Relaxed structures from a DFT study of the 180° domain wall on (11-20) in wurtzite AlN

They can include metastable forms and reference structures, such as a clean host or a free molecule. Learned potentials proposed many of the starting structures, and made any amorphous part.

The unit cell (AlN), relaxed in r2SCAN+rVV10:
{"group": "P6_3mc", "cell": {"a": 3.228, "c": 4.846}, "sites": [["Al", "2b", "1/3", "2/3", 0.0533], ["N", "2b", "1/3", "2/3", 0.4467]]}

The unit cell (AlN), relaxed in LDA:
{"group": "P6_3mc", "cell": {"a": 3.212, "c": 4.803}, "sites": [["Al", "2b", "1/3", "2/3", 0.0524], ["N", "2b", "1/3", "2/3", 0.4476]]}

The unit cell (AlN), relaxed in HSE06:
{"group": "P6_3mc", "cell": {"a": 3.229, "c": 4.837}, "sites": [["Al", "2b", "1/3", "2/3", 0.053], ["N", "2b", "1/3", "2/3", 0.447]]}

The unit cell (AlN), relaxed in r2SCAN:
{"group": "P6_3mc", "cell": {"a": 3.231, "c": 4.855}, "sites": [["Al", "2b", "1/3", "2/3", 0.0535], ["N", "2b", "1/3", "2/3", 0.4465]]}

The unit cell (AlN), relaxed in PBEsol:
{"group": "P6_3mc", "cell": {"a": 3.237, "c": 4.843}, "sites": [["Al", "2b", "1/3", "2/3", 0.0525], ["N", "2b", "1/3", "2/3", 0.4475]]}
